Relaxed surfaces of MoZn3N4 (P63mc)

Miller indices refer to the conventional cell with roughly a = 6.5 Å, c = 5.3 Å. A slab's termination, or an adsorbate's site, needn't be the most stable one. Unless it was free, the lattice is the bulk crystal's, which may come from another functional.

A (10-10) slab (4 Mo, 16 N and 12 Zn atoms), relaxed in r2SCAN:
32
Lattice="5.2946 0 0 0 6.4938 0 0 0 23.9571" pbc="T T F"
N 4.66 1.723 7.367
N 4.66 4.771 7.367
Zn 2.774 1.63 7.612
Zn 2.774 4.864 7.612
Zn 0.005 0 8.091
N 1.873 3.247 8.167
Mo 5.288 3.247 8.156
N 1.993 0 8.341
N 4.679 3.247 9.98
N 4.434 0 10.096
Zn 2.669 3.247 10.149
Mo 2.61 0 10.153
N 2.012 1.547 11.017
Zn 5.271 1.642 10.999
N 2.012 4.947 11.017
Zn 5.271 4.852 10.999
N 4.659 1.547 12.94
N 4.659 4.947 12.94
Zn 2.624 1.642 12.958
Zn 2.624 4.852 12.958
Mo 5.258 0 13.804
Zn 0.022 3.247 13.808
N 1.787 0 13.861
N 2.032 3.247 13.977
N 4.64 0 15.616
Mo 2.64 3.247 15.801
N 4.521 3.247 15.791
Zn 2.652 0 15.866
Zn 0.127 1.63 16.345
Zn 0.127 4.864 16.345
N 2.013 1.723 16.59
N 2.013 4.771 16.59

A (10-10) slab with H added as an adsorbate (1 H, 4 Mo, 16 N and 12 Zn atoms, net moment 1 μB), relaxed in r2SCAN with the first 20 atoms held:
33
Lattice="5.2946 0 0 0 6.4938 0 0 0 23.9571" pbc="T T F"
N 4.66 1.723 6.117
N 4.66 4.771 6.117
Zn 2.774 1.63 6.362
Zn 2.774 4.864 6.362
Zn 0.005 0 6.841
N 1.873 3.247 6.917
Mo 5.288 3.247 6.906
N 1.993 0 7.091
N 4.679 3.247 8.73
N 4.434 0 8.846
Mo 2.61 0 8.903
Zn 2.669 3.247 8.899
Zn 5.271 1.642 9.749
Zn 5.271 4.852 9.749
N 2.012 1.547 9.767
N 2.012 4.947 9.767
N 4.659 1.547 11.69
Zn 2.624 1.642 11.708
Zn 2.624 4.852 11.708
N 4.659 4.947 11.69
Mo 5.26 0.002 12.544
Zn 0.039 3.255 12.556
N 1.8 6.48 12.639
N 2.034 3.241 12.735
N 4.629 0.017 14.347
N 4.548 3.264 14.536
Zn 2.648 0.02 14.581
Mo 2.662 3.199 14.582
Zn 0.135 4.89 15.045
Zn 0.127 1.642 15.094
N 2.013 1.696 15.396
N 2.005 4.861 15.532
H 2.193 4.914 16.532

A (10-10) slab (4 Mo, 16 N and 12 Zn atoms), relaxed in HSE06+D4 with the first 20 atoms held:
32
Lattice="5.2946 0 0 0 6.4938 0 0 0 23.9571" pbc="T T F"
N 4.66 1.723 6.117
N 4.66 4.771 6.117
Zn 2.774 1.63 6.362
Zn 2.774 4.864 6.362
Zn 0.005 0 6.841
N 1.873 3.247 6.917
Mo 5.288 3.247 6.906
N 1.993 0 7.091
N 4.679 3.247 8.73
N 4.434 0 8.846
Mo 2.61 0 8.903
Zn 2.669 3.247 8.899
Zn 5.271 1.642 9.749
Zn 5.271 4.852 9.749
N 2.012 1.547 9.767
N 2.012 4.947 9.767
N 4.659 1.547 11.69
Zn 2.624 1.642 11.708
Zn 2.624 4.852 11.708
N 4.659 4.947 11.69
Mo 5.253 0 12.524
Zn 0.021 3.247 12.538
N 1.763 0 12.586
N 2.031 3.247 12.711
N 4.638 0 14.314
Mo 2.634 3.247 14.515
N 4.499 3.247 14.511
Zn 2.644 0 14.562
Zn 0.112 1.633 15.057
Zn 0.112 4.861 15.057
N 2.005 1.735 15.285
N 2.005 4.759 15.285

A (10-10) slab with H added as an adsorbate (1 H, 4 Mo, 16 N and 12 Zn atoms, net moment 1 μB), relaxed in HSE06+D4 with the first 20 atoms held:
33
Lattice="5.2946 0 0 0 6.4938 0 0 0 23.9571" pbc="T T F"
N 4.66 1.723 6.117
N 4.66 4.771 6.117
Zn 2.774 1.63 6.362
Zn 2.774 4.864 6.362
Zn 0.005 0 6.841
N 1.873 3.247 6.917
Mo 5.288 3.247 6.906
N 1.993 0 7.091
N 4.679 3.247 8.73
N 4.434 0 8.846
Mo 2.61 0 8.903
Zn 2.669 3.247 8.899
Zn 5.271 1.642 9.749
Zn 5.271 4.852 9.749
N 2.012 1.547 9.767
N 2.012 4.947 9.767
N 4.659 1.547 11.69
Zn 2.624 1.642 11.708
Zn 2.624 4.852 11.708
N 4.659 4.947 11.69
Mo 5.257 0.001 12.513
Zn 0.044 3.252 12.534
N 1.772 6.482 12.611
N 2.034 3.244 12.721
N 4.632 0.01 14.294
Zn 2.648 0.011 14.542
Mo 2.672 3.185 14.55
N 4.542 3.26 14.505
Zn 0.128 1.638 15.044
Zn 0.137 4.881 14.998
N 2.015 1.698 15.346
N 2.008 4.843 15.476
H 2.194 4.9 16.472
